CaCdAg4S4 (C2/m)

CaCdAg4S4 was modelled from CaAg2S2 (P-3m1; itself a constructed crystal) by replacing 50% of the Ca by Ba in an ordered pattern, then replacing Ba by Cd.

How was it computed?
Structure relaxed by HSE06 in our DFT code. Relaxed separately: r2SCAN (our DFT code), the machine-learned potential PET-OMAD-S+D3(BJ) and MS-B86bl (VASP).

Computing times, on virtual CPUs of a shared AMD EPYC server
Method | k-points | One run
HSE06 (our DFT code) | 5×3×5 | 80 s on 2 CPUs
r2SCAN (our DFT code) | 6×4×6 | 82 s on 1 CPU
MS-B86bl (VASP) | 6×4×6 | not given
SCAN (VASP) | 6×4×6 | not given
DD-RSH-CAM (our DFT code) | 3×2×3 | 87 s on 1 CPU
PET-OMAD-S+D3(BJ) | n/a | under 1 s on 1 CPU
One run is the wall time to compute the 10-atom cell from scratch, at fixed geometry with those k-points, plus any analysis of its bands, orbitals and charges, which differs between methods. One run of DD-RSH-CAM (our DFT code) leaves out the run for its permittivity. Semilocal runs correct the energies, forces and stresses of HSE06 (our DFT code) for a coarse k-mesh, and a single run's time leaves them out.

The formation energy's elemental references include the S8 molecule. MS-B86bl is a meta-GGA “made simple”, meant for molecules on metals. MS-B86bl typically makes a semiconductor's gap 0.8 eV too narrow.

Where are the atoms?
Monoclinic, C2/m (No. 12), with a = 15.466 Å, b = 4.171 Å, c = 7.151 Å, β = 117.3°
S 4i (0.3895, 0, 0.050), 4i (0.1096, 0, 0.437)
Cd 2a (0, 0, 0)
Ca 2d (0, 1/2, 1/2)
Ag 4i (0.8091, 0, 0.145), 4i (0.3086, 0, 0.636)

Ca has 6 S at 2.85 to 2.87 Å; Cd has 6 S at 2.79 to 2.82 Å.

What is known of its stability?
At 0 K, HSE06 finds no imaginary vibration at the zone centre.

What does the calculation predict?
Property | Method and value
Band gap (eV) | HSE06 gives 0.93, r2SCAN gives 0.44, MS-B86bl gives 0.20
Formation energy (eV/atom) | HSE06 gives −0.637, r2SCAN gives −0.682, PET-OMAD-S+D3(BJ) gives −0.602, MS-B86bl gives −0.444
Volume per atom (Å³) | HSE06 gives 20.50, r2SCAN gives 20.35, PET-OMAD-S+D3(BJ) gives 18.68, MS-B86bl gives 20.72
Bulk modulus (GPa) | PET-OMAD-S+D3(BJ) gives 81
Harmonic-mean electron mass (m_e) | r2SCAN gives 0.101
Shear modulus (GPa) | PET-OMAD-S+D3(BJ) gives 20
Debye temperature from elasticity (K) | PET-OMAD-S+D3(BJ) gives 225